Relaxed structures: P63/mmc Zr2InN(0001) on P63/mmc Zr(0001)

1 cell of Zr2InN(0001) on 1 of Zr(0001), with [1-210] along [11-20]; the film is strained by −1.5% and −1.5% in the plane and +1.1% along its normal. The learned potential PET-MAD placed the film on the substrate, for up to three pairs of terminations. DFT then relaxed up to 6 Å on each side of the interface, with the rest of the substrate held and the rest of the film rigid, and the same atoms of each slab alone.

The interface (2 In, 2 N and 9 Zr atoms), relaxed in r2SCAN+rVV10:
13
Lattice="3.2363 0 0 -1.6182 2.8027 0 0 0 38.4" pbc="T T F"
Zr 1.607 0.934 6.502
Zr 0.001 1.866 8.929
Zr 1.618 0.934 11.537
Zr 0.004 1.871 14.088
Zr 1.627 0.929 16.65
Zr 0.048 1.849 19.332
N -1.573 2.784 20.624
Zr 1.661 0.918 21.878
In 0.045 1.851 24.361
Zr 1.662 0.917 26.848
N -1.573 2.785 28.136
Zr 0.043 1.849 29.382
In 1.669 0.907 31.901

The slab of P63/mmc Zr(0001) alone (5 Zr atoms), relaxed in r2SCAN+rVV10:
5
Lattice="3.2363 0 0 -1.6182 2.8027 0 0 0 24" pbc="T T F"
Zr 1.607 0.934 6.966
Zr 0.001 1.866 9.393
Zr 1.618 0.934 12.001
Zr -0.017 1.878 14.624
Zr 1.594 0.946 17.033

The strained slab of P63/mmc Zr2InN(0001) alone (2 In, 2 N and 4 Zr atoms), relaxed in r2SCAN+rVV10:
8
Lattice="3.2363 0 0 -1.6182 2.8027 0 0 0 25.6" pbc="T T F"
Zr 0.054 1.847 6.535
N -1.573 2.787 7.807
Zr 1.663 0.918 9.04
In 0.038 1.856 11.533
Zr 1.656 0.922 14.02
N -1.58 2.791 15.308
Zr 0.037 1.855 16.553
In 1.662 0.913 19.073

The interface (2 In, 2 N and 9 Zr atoms), relaxed in r2SCAN+rVV10:
13
Lattice="3.2363 0 0 -1.6182 2.8027 0 0 0 38.4" pbc="T T F"
Zr 1.607 0.934 6.66
Zr 0.001 1.866 9.087
Zr 1.618 0.934 11.695
Zr -0.004 1.868 14.262
Zr 1.63 0.924 16.764
In -1.602 2.789 19.303
Zr 1.63 0.923 21.797
N 0.007 1.86 23.048
Zr 1.62 2.797 24.336
In 1.62 0.928 26.825
Zr -1.612 2.796 29.308
N 0.008 1.862 30.522
Zr 1.629 0.927 31.831

The strained slab of P63/mmc Zr2InN(0001) alone (2 In, 2 N and 4 Zr atoms), relaxed in r2SCAN+rVV10:
8
Lattice="3.2363 0 0 -1.6182 2.8027 0 0 0 25.6" pbc="T T F"
In -1.603 2.789 6.511
Zr 1.623 0.926 9.027
N 0.006 1.859 10.321
Zr -1.607 2.791 11.578
In 1.629 0.921 14.067
Zr -1.603 2.79 16.55
N 0.016 1.855 17.764
Zr 1.637 0.92 19.073
